Relaxed structures: Pm-3n Nb3Te(111) on R-3m NiBr2(0001)

1 cell of Nb3Te(111) on 4 of NiBr2(0001), with [01-1] along [11-20]; the film is strained by −1.9% and −1.9% in the plane and +1.6% along its normal. The learned potential PET-MAD placed the film on the substrate, for up to three pairs of terminations. DFT then relaxed up to 6 Å on each side of the interface, with the rest of the substrate held and the rest of the film rigid, and the same atoms of each slab alone.

The interface (24 Br, 24 Nb, 12 Ni and 8 Te atoms), relaxed in r2SCAN+rVV10:
68
Lattice="7.2858 0 0 -3.6429 6.3097 0 0 0 43.2" pbc="T T F"
Br 0 0 6.971
Br 3.643 0 6.971
Br -1.821 3.155 6.971
Br 1.821 3.155 6.971
Ni 1.821 1.052 8.39
Ni 5.464 1.052 8.39
Ni 0 4.206 8.39
Ni 3.643 4.206 8.39
Br 0 2.103 9.809
Br 3.643 2.103 9.809
Br -1.821 5.258 9.809
Br 1.821 5.258 9.809
Br 1.821 1.052 13.043
Br 5.464 1.052 13.043
Br 0 4.206 13.043
Br 3.643 4.206 13.043
Ni 0 2.103 14.461
Ni 3.643 2.103 14.461
Ni -1.821 5.258 14.461
Ni 1.821 5.258 14.461
Br 0 0 15.88
Br 3.643 0 15.88
Br -1.821 3.155 15.88
Br 1.821 3.155 15.88
Br 0.039 2.086 19.142
Br -1.872 5.242 19.145
Br 1.819 5.3 19.141
Br 3.643 2.103 19.259
Ni 7.282 0 20.519
Ni -1.759 3.159 20.525
Ni 1.787 3.21 20.528
Ni -0.032 6.251 20.524
Br -0.004 4.207 21.999
Br 1.843 0.955 22.08
Br 5.54 1.115 22.074
Br 3.546 4.229 22.083
Nb 1.593 0.262 24.672
Nb 6.272 1.246 24.668
Nb 3.069 4.788 24.678
Te 3.65 2.095 25.341
Nb 0.835 2.616 26.163
Nb -1.788 4.285 26.155
Nb 0.966 5.718 26.153
Te -3.641 6.308 27.036
Nb 2.756 0.535 27.68
Nb 5.448 2.114 27.678
Nb 2.735 3.654 27.678
Te 0.004 4.204 28.462
Nb 5.472 0.003 29.259
Nb 0.914 1.567 29.259
Nb 4.552 4.734 29.257
Te 3.647 2.101 30.025
Nb -0.911 2.629 30.786
Nb 1.825 4.202 30.785
Nb -0.905 5.784 30.786
Te -3.64 6.308 31.563
Nb 4.538 0.543 32.355
Nb 1.849 2.109 32.354
Nb 4.551 3.655 32.356
Te 0.003 4.206 32.971
Nb -0.855 1.626 33.848
Nb 2.666 4.753 33.845
Nb -1.803 6.242 33.844
Te 3.644 2.102 34.755
Nb 0.892 2.798 35.28
Nb -1.671 4.14 35.276
Nb 0.779 5.683 35.281
Te -3.639 6.305 36.214

The strained slab of Pm-3n Nb3Te(111) alone (24 Nb and 8 Te atoms), relaxed in r2SCAN+rVV10:
32
Lattice="7.2858 0 0 -3.6429 6.3097 0 0 0 25.6" pbc="T T F"
Nb 1.6 0.189 7.033
Nb 6.322 1.284 7.031
Nb 2.996 4.819 7.037
Te 3.647 2.097 7.558
Nb 0.828 2.6 8.458
Nb -1.801 4.289 8.453
Nb 0.974 5.72 8.452
Te 3.643 6.305 9.357
Nb 2.758 0.544 9.975
Nb 5.435 2.11 9.972
Nb 2.736 3.643 9.974
Te 0.002 4.202 10.754
Nb 5.472 -0.001 11.558
Nb 0.912 1.563 11.56
Nb 4.548 4.733 11.556
Te 3.646 2.098 12.326
Nb -0.912 2.626 13.087
Nb 1.823 4.199 13.085
Nb -0.907 5.781 13.086
Te 3.644 6.305 13.863
Nb 4.537 0.54 14.656
Nb 1.848 2.106 14.655
Nb 4.549 3.652 14.657
Te 0.001 4.203 15.271
Nb -0.857 1.623 16.148
Nb 2.665 4.75 16.146
Nb -1.804 6.239 16.145
Te 3.642 2.099 17.056
Nb 0.891 2.795 17.581
Nb -1.673 4.137 17.577
Nb 0.777 5.68 17.581
Te 3.645 6.302 18.514

The interface (24 Br, 24 Nb, 12 Ni and 8 Te atoms), relaxed in r2SCAN+rVV10:
68
Lattice="7.2858 0 0 -3.6429 6.3097 0 0 0 43.2" pbc="T T F"
Br 0 0 6.94
Br 3.643 0 6.94
Br -1.821 3.155 6.94
Br 1.821 3.155 6.94
Ni 1.821 1.052 8.359
Ni 5.464 1.052 8.359
Ni 0 4.206 8.359
Ni 3.643 4.206 8.359
Br 0 2.103 9.778
Br 3.643 2.103 9.778
Br -1.821 5.258 9.778
Br 1.821 5.258 9.778
Br 1.821 1.052 13.011
Br 5.464 1.052 13.011
Br 0 4.206 13.011
Br 3.643 4.206 13.011
Ni 0 2.103 14.43
Ni 3.643 2.103 14.43
Ni -1.821 5.258 14.43
Ni 1.821 5.258 14.43
Br 0 0 15.849
Br 3.643 0 15.849
Br -1.821 3.155 15.849
Br 1.821 3.155 15.849
Br -0.002 2.094 19.107
Br 3.65 2.103 19.107
Br -1.823 5.258 19.136
Br 1.818 5.265 19.105
Ni 3.65 0.004 20.527
Ni 7.278 0.003 20.529
Ni 5.465 3.146 20.527
Ni 1.821 3.154 20.493
Br 1.835 1.082 21.97
Br 5.465 1.053 21.988
Br 0.026 4.179 21.952
Br 3.603 4.2 21.961
Te -1.795 5.157 24.918
Nb 2.757 1.674 25.704
Nb 0.184 2.936 25.72
Nb 2.586 4.546 25.711
Te 5.478 0.947 26.262
Nb 0.99 0.475 27.164
Nb 4.5 3.597 27.162
Nb 0.043 5.074 27.165
Te 1.846 3.051 28.027
Nb 3.698 0.938 28.677
Nb -0.912 2.5 28.678
Nb 2.748 5.713 28.679
Te -1.798 5.154 29.445
Nb 0.937 1.483 30.258
Nb 3.657 3.049 30.259
Nb 0.939 4.621 30.257
Te 5.487 0.947 31.029
Nb 2.762 0.424 31.784
Nb -0.89 3.571 31.783
Nb 3.662 5.16 31.784
Te 1.844 3.053 32.561
Nb 0.002 0.949 33.367
Nb 4.587 2.506 33.365
Nb 0.948 5.7 33.367
Te -1.797 5.156 33.943
Nb 2.686 1.426 34.847
Nb 0.012 3.139 34.848
Nb 2.838 4.597 34.852
Te 5.484 0.95 35.787
Nb 0.936 0.213 36.253
Nb 4.762 3.692 36.263
Nb -0.167 5.257 36.26

The strained slab of Pm-3n Nb3Te(111) alone (24 Nb and 8 Te atoms), relaxed in r2SCAN+rVV10:
32
Lattice="7.2858 0 0 -3.6429 6.3097 0 0 0 25.6" pbc="T T F"
Te -1.794 5.149 7.07
Nb 2.757 1.663 7.996
Nb 0.189 2.943 8.001
Nb 2.591 4.54 7.999
Te 5.483 0.946 8.489
Nb 0.986 0.46 9.409
Nb 4.513 3.597 9.408
Nb 0.034 5.083 9.413
Te 1.846 3.048 10.287
Nb 3.701 0.938 10.927
Nb -0.91 2.495 10.929
Nb 2.745 5.712 10.93
Te -1.798 5.152 11.692
Nb 0.939 1.48 12.508
Nb 3.657 3.049 12.51
Nb 0.938 4.618 12.507
Te 5.487 0.944 13.278
Nb 2.762 0.422 14.034
Nb -0.89 3.568 14.033
Nb 3.662 5.158 14.034
Te 1.844 3.05 14.811
Nb 0.002 0.947 15.617
Nb 4.587 2.504 15.614
Nb 0.948 5.698 15.616
Te -1.797 5.153 16.192
Nb 2.686 1.423 17.097
Nb 0.012 3.136 17.098
Nb 2.838 4.594 17.102
Te 5.484 0.948 18.037
Nb 0.936 0.211 18.503
Nb 4.762 3.69 18.512
Nb -0.167 5.254 18.51
